Relaxed structures from a DFT study of an ordered monolayer of the thiol C6H6S (R-SH → RS* + ½ H2, R = phenyl) on bare Mo(110)

They can include metastable forms, forms that only their symmetry keeps from distorting, and reference structures, such as a clean host or a free molecule. Many lattices were held, and may come from another functional. Learned potentials proposed many of the starting structures, and made any amorphous part.

A slab (12 C, 10 H, 24 Mo and 2 S atoms), relaxed in rev-vdW-DF2 with the first 12 atoms held:
48
Lattice="0 7.7012 0 -5.4456 0 0 0 0 30" pbc="T T F"
Mo -4.538 1.284 1
Mo -1.815 1.284 1
Mo -2.723 3.851 1
Mo 0 3.851 1
Mo -3.63 6.418 1
Mo -0.908 6.418 1
Mo -2.723 0 3.223
Mo 0 0 3.223
Mo -3.63 2.567 3.223
Mo -0.908 2.567 3.223
Mo -4.538 5.134 3.223
Mo -1.815 5.134 3.223
Mo -1.828 1.266 5.433
Mo -2.717 3.865 5.447
Mo -3.624 6.427 5.448
Mo -4.552 1.291 5.475
Mo -5.434 3.848 5.464
Mo -0.905 6.41 5.455
Mo -0.021 0.051 7.647
Mo -0.956 2.594 7.616
Mo -4.509 5.087 7.634
Mo -3.588 2.537 7.656
Mo -1.883 5.18 7.684
Mo -2.661 7.66 7.653
S -0.458 4.175 9.403
S -3.999 0.865 9.471
H -1.751 7.115 10.663
C -3.573 0.466 11.174
H -2.426 3.072 11.205
C -0.546 4.143 11.192
H -4.107 5.182 11.428
C -2.412 7.446 11.473
C -1.618 3.492 11.812
H -5.34 1.457 11.941
C -4.936 4.679 11.936
C -4.433 0.899 12.19
C -2.117 7.155 12.806
H -1.212 6.591 13.043
C -1.628 3.376 13.202
C -4.958 4.553 13.327
C -4.126 0.602 13.518
H -2.458 2.858 13.688
C -2.968 7.585 13.828
H -4.134 4.969 13.912
C -0.574 3.899 13.96
H -4.802 0.939 14.31
H -2.728 7.355 14.871
H -0.581 3.797 15.049

A slab (12 C, 10 H, 24 Mo and 2 S atoms), relaxed in rev-vdW-DF2 with the first 12 atoms held:
48
Lattice="-4.538 5.1342 0 -3.6304 -5.1342 0 0 0 30" pbc="T T F"
Mo -2.723 -3.851 1
Mo -6.353 -1.284 1
Mo -3.63 -1.284 1
Mo -0.908 -1.284 1
Mo -4.538 1.284 1
Mo -1.815 1.284 1
Mo -4.538 -2.567 3.223
Mo -1.815 -2.567 3.223
Mo -5.446 0 3.223
Mo -2.723 0 3.223
Mo 0 0 3.223
Mo -3.63 2.567 3.223
Mo -3.619 -1.29 5.406
Mo -0.917 -1.274 5.411
Mo -2.726 -3.844 5.46
Mo -6.352 -1.282 5.469
Mo -4.537 1.285 5.471
Mo -1.812 1.278 5.457
Mo -4.579 -2.532 7.633
Mo -8.13 -0.032 7.639
Mo -5.372 -0.035 7.627
Mo -2.68 -0.02 7.65
Mo -3.701 2.608 7.628
Mo -1.861 -2.549 7.651
S -6.758 0.965 9.409
S -2.305 1.6 9.402
H -5.086 2.702 10.949
H -3.044 -0.56 11.132
C -6.544 1.13 11.183
C -2.367 1.491 11.191
H -5.283 -1.623 11.488
C -5.66 2.101 11.664
H -4.39 4.759 11.652
C -2.756 0.281 11.773
C -5.594 -2.555 11.97
C -7.312 0.354 12.054
C -5.531 2.279 13.039
C -2.754 0.168 13.164
C -5.6 -2.682 13.359
C -7.174 0.545 13.43
H -4.828 3.02 13.423
H -3.049 -0.778 13.625
C -6.284 1.501 13.924
H -5.299 -1.831 13.977
C -2.364 1.251 13.957
H -7.778 -0.048 14.121
H -2.365 1.159 15.046
H -6.178 1.643 15.003

A slab (12 C, 10 H, 24 Mo and 2 S atoms), relaxed in rev-vdW-DF2 with the first 12 atoms held:
48
Lattice="5.4456 7.7012 0 -3.6304 2.5671 0 0 0 30" pbc="T T F"
Mo -1.815 1.284 1
Mo 0.908 1.284 1
Mo 0 3.851 1
Mo 2.723 3.851 1
Mo 1.815 6.418 1
Mo 4.538 6.418 1
Mo 0 0 3.223
Mo -0.908 2.567 3.223
Mo 1.815 2.567 3.223
Mo 0.908 5.134 3.223
Mo 3.63 5.134 3.223
Mo 2.723 7.701 3.223
Mo -1.797 1.305 5.442
Mo -0.017 3.827 5.443
Mo 2.739 3.874 5.443
Mo 0.893 8.96 5.442
Mo 0.907 1.285 5.458
Mo 1.815 6.419 5.457
Mo 1.83 2.588 7.583
Mo 0.894 5.114 7.582
Mo 2.744 7.717 7.582
Mo 1.808 10.243 7.581
Mo -0.904 2.565 7.756
Mo 0.004 7.698 7.757
S 0.836 1.33 9.38
S 1.751 6.465 9.381
C 0.773 1.377 11.178
H 0.622 3.534 11.246
H -0.401 5.937 11.241
C 1.684 6.51 11.179
H 3.76 7.089 11.367
H 2.731 9.495 11.36
C 0.672 2.609 11.83
C 0.486 6.197 11.828
C -2.799 2.745 11.894
C 2.832 6.853 11.898
C 0.621 2.635 13.224
C 0.441 6.236 13.222
C -2.841 2.786 13.288
C 2.775 6.88 13.292
H 0.525 3.595 13.738
H -0.498 6.008 13.732
H 3.674 7.135 13.858
H 2.662 9.553 13.852
C 0.682 1.444 13.954
C 1.583 6.575 13.955
H 0.646 1.47 15.047
H 1.542 6.601 15.047

A slab (12 C, 10 H, 28 Mo and 2 S atoms), relaxed in rev-vdW-DF2 with the first 14 atoms held:
52
Lattice="-9.076 2.5671 0 -0.9076 -5.1342 0 0 0 30" pbc="T T F"
Mo -2.723 -3.851 1
Mo -9.076 -1.284 1
Mo -6.353 -1.284 1
Mo -3.63 -1.284 1
Mo -0.908 -1.284 1
Mo -7.261 1.283 1
Mo -4.538 1.284 1
Mo -7.261 -2.567 3.223
Mo -4.538 -2.567 3.223
Mo -1.815 -2.567 3.223
Mo -8.168 0 3.223
Mo -5.446 0 3.223
Mo -2.723 0 3.223
Mo 0 0 3.223
Mo -2.739 -3.861 5.437
Mo -9.074 -1.262 5.446
Mo -6.36 -1.309 5.444
Mo -3.615 -1.273 5.436
Mo -0.902 -1.278 5.457
Mo -7.261 1.284 5.476
Mo -4.544 1.277 5.455
Mo -0.917 -5.125 7.637
Mo -1.842 -2.578 7.629
Mo -4.508 -2.547 7.626
Mo -5.447 -0.011 7.636
Mo -2.727 0.003 7.6
Mo -7.303 -2.535 7.653
Mo -8.122 -0.049 7.66
S -5.815 -3.541 9.386
S -0.492 -1.614 9.395
H -8.697 -1.24 11.084
C -5.907 -3.292 11.16
H -4.236 -1.917 11.158
C -0.582 -1.868 11.169
H -6.664 0.483 11.406
H -1.573 0.03 11.504
C -9.165 -0.486 11.727
C -4.984 -2.434 11.768
C -5.965 1.16 11.906
C -1.199 -0.893 11.96
C -9.291 -0.689 13.102
C -5.043 -2.252 13.151
C -1.324 -1.113 13.333
C -6.016 1.354 13.286
H -8.906 -1.613 13.542
H -4.328 -1.581 13.634
C -6.011 -2.92 13.909
C -0.835 -2.292 13.904
H -6.77 0.825 13.874
H -1.804 -0.353 13.956
H -6.054 -2.771 14.991
H -0.938 -2.459 14.979

A slab (12 C, 10 H, 28 Mo and 2 S atoms), relaxed in rev-vdW-DF2 with the first 14 atoms held:
52
Lattice="-9.076 2.5671 0 -0.9076 -5.1342 0 0 0 30" pbc="T T F"
Mo -2.723 -3.851 1
Mo -9.076 -1.284 1
Mo -6.353 -1.284 1
Mo -3.63 -1.284 1
Mo -0.908 -1.284 1
Mo -7.261 1.283 1
Mo -4.538 1.284 1
Mo -7.261 -2.567 3.223
Mo -4.538 -2.567 3.223
Mo -1.815 -2.567 3.223
Mo -8.168 0 3.223
Mo -5.446 0 3.223
Mo -2.723 0 3.223
Mo 0 0 3.223
Mo -2.737 -3.863 5.443
Mo -9.067 -1.255 5.438
Mo -6.363 -1.313 5.438
Mo -3.616 -1.271 5.442
Mo -0.907 -1.277 5.455
Mo -7.261 1.284 5.476
Mo -4.539 1.277 5.455
Mo -0.909 -5.12 7.623
Mo -4.514 -2.552 7.633
Mo -1.839 -2.582 7.634
Mo -5.445 -0.015 7.621
Mo -2.723 0.001 7.617
Mo -7.308 -2.533 7.66
Mo -8.122 -0.036 7.66
S -5.818 -3.604 9.383
S -0.531 -1.535 9.385
H -8.951 -2.39 11.085
H -6.459 -0.196 11.081
C -0.452 -1.392 11.17
C -4.973 1.372 11.168
H -1.94 -2.928 11.495
H -4.388 -2.232 11.494
C -5.823 0.415 11.732
C -8.673 2.126 11.735
C -5.043 -2.973 11.961
C -1.28 -2.191 11.964
C -5.841 0.26 13.117
C -8.642 2.268 13.122
C -5.067 -3.145 13.346
C -1.243 -2.033 13.35
H -8.878 -2.131 13.572
H -6.509 -0.479 13.566
C -0.388 -1.091 13.93
C -5.011 1.043 13.925
H -1.882 -2.659 13.978
H -4.422 -2.525 13.975
H -0.359 -0.975 15.016
H -5.029 0.916 15.01

A slab (12 C, 10 H, 28 Mo and 2 S atoms), relaxed in rev-vdW-DF2 with the first 14 atoms held:
52
Lattice="4.538 10.2683 0 -3.6304 2.5671 0 0 0 30" pbc="T T F"
Mo -1.815 1.284 1
Mo -2.723 3.851 1
Mo 0 3.851 1
Mo -0.908 6.418 1
Mo 1.815 6.418 1
Mo 0.908 8.985 1
Mo 3.63 8.985 1
Mo 0 0 3.223
Mo -0.908 2.567 3.223
Mo -1.815 5.134 3.223
Mo 0.908 5.134 3.223
Mo 0 7.701 3.223
Mo 2.723 7.701 3.223
Mo 1.815 10.268 3.223
Mo -1.792 1.316 5.443
Mo -0.903 6.416 5.375
Mo 3.607 8.954 5.441
Mo -2.727 3.846 5.455
Mo 0.002 3.852 5.491
Mo 1.817 6.416 5.494
Mo 0.908 8.992 5.456
Mo 0.913 5.129 7.598
Mo -1.784 5.158 7.583
Mo -0.016 7.661 7.587
Mo 4.521 10.243 7.581
Mo 1.832 10.288 7.581
Mo -0.901 2.575 7.787
Mo 2.715 7.688 7.788
S -2.805 3.925 9.366
S 0.798 9.041 9.368
C -2.859 4.043 11.161
C 0.679 9.067 11.165
H 0.65 11.229 11.247
H -0.82 4.745 11.297
H 0.691 6.913 11.325
H 3.259 11.06 11.266
C -0.404 1.126 11.833
C 0.628 10.299 11.824
C -1.727 4.484 11.852
C 0.643 7.861 11.869
C -0.442 1.224 13.224
C -1.777 4.569 13.244
C 0.534 10.318 13.216
C 0.556 7.895 13.262
H 0.478 11.278 13.735
H -1.363 0.967 13.754
H -0.892 4.895 13.796
H 0.545 6.959 13.825
C 0.685 1.658 13.93
C 0.501 9.12 13.936
H 0.651 1.729 15.02
H 0.43 9.139 15.026

A slab (6 C, 5 H, 16 Mo and 1 S atoms), relaxed in rev-vdW-DF2 with the first 8 atoms held:
28
Lattice="5.4456 0 0 -1.8152 5.1342 0 0 0 30" pbc="T T F"
Mo 0.908 1.284 1
Mo 3.63 1.284 1
Mo 0 3.851 1
Mo 2.723 3.851 1
Mo 0 0 3.223
Mo 2.723 0 3.223
Mo -0.908 2.567 3.223
Mo 1.815 2.567 3.223
Mo 0.013 3.84 5.412
Mo 0.913 1.284 5.485
Mo 3.628 1.286 5.457
Mo 2.724 3.845 5.484
Mo -1.773 5.11 7.577
Mo 0.934 5.124 7.649
Mo -0.889 2.562 7.652
Mo 1.738 2.62 7.658
S 3.221 1.56 9.466
H 0.956 0.359 10.724
C 2.032 2.222 10.665
H 2.967 4.162 10.798
C 1.023 1.373 11.132
C 2.168 3.519 11.174
C 0.131 1.833 12.099
C 1.26 3.972 12.132
H 4.786 1.176 12.466
H 1.331 4.994 12.512
C 0.239 3.136 12.593
H -0.474 3.502 13.336

A slab (6 C, 5 H, 16 Mo and 1 S atoms), relaxed in rev-vdW-DF2 with the first 8 atoms held:
28
Lattice="-5.4456 0 0 -0.9076 -5.1342 0 0 0 30" pbc="T T F"
Mo -5.446 -3.851 1
Mo -2.723 -3.851 1
Mo -3.63 -1.284 1
Mo -0.908 -1.284 1
Mo -4.538 -2.567 3.223
Mo -1.815 -2.567 3.223
Mo -2.723 0 3.223
Mo 0 0 3.223
Mo -2.744 -3.868 5.438
Mo -5.447 -3.824 5.445
Mo -3.63 -1.283 5.477
Mo -0.905 -1.289 5.453
Mo -3.672 -5.089 7.619
Mo -0.912 -5.112 7.62
Mo -1.853 -2.569 7.646
Mo -4.48 -2.591 7.662
S -0.523 -1.552 9.386
C -5.66 -1.835 11.133
H -3.978 -0.476 11.189
H -1.86 -3.226 11.312
C -1.044 -2.715 11.833
C -4.609 -1.163 11.762
C -4.38 -1.389 13.12
C -0.807 -2.927 13.192
H -3.554 -0.876 13.618
H -1.447 -3.618 13.747
C -5.2 -2.269 13.835
H -5.02 -2.438 14.899

A slab (6 C, 5 H, 16 Mo and 1 S atoms), relaxed in rev-vdW-DF2 with the first 8 atoms held:
28
Lattice="5.4456 0 0 -1.8152 5.1342 0 0 0 30" pbc="T T F"
Mo 0.908 1.284 1
Mo 3.63 1.284 1
Mo 0 3.851 1
Mo 2.723 3.851 1
Mo 0 0 3.223
Mo 2.723 0 3.223
Mo -0.908 2.567 3.223
Mo 1.815 2.567 3.223
Mo 0.921 1.271 5.41
Mo 3.633 1.278 5.487
Mo 0.008 3.85 5.485
Mo 2.719 3.852 5.458
Mo -0.863 2.546 7.576
Mo 2.646 0.059 7.66
Mo 1.841 2.56 7.65
Mo -1.794 5.131 7.654
S 2.32 4.13 9.466
H 3.964 1.616 10.739
C 1.149 4.845 10.651
H 0.01 3.022 10.752
C 3.145 1.011 11.133
C 0.112 4.041 11.137
C 2.26 1.514 12.088
C -0.76 4.551 12.099
H 2.371 2.538 12.45
H 3.874 3.931 12.482
C 1.214 0.723 12.57
H 0.521 1.126 13.313
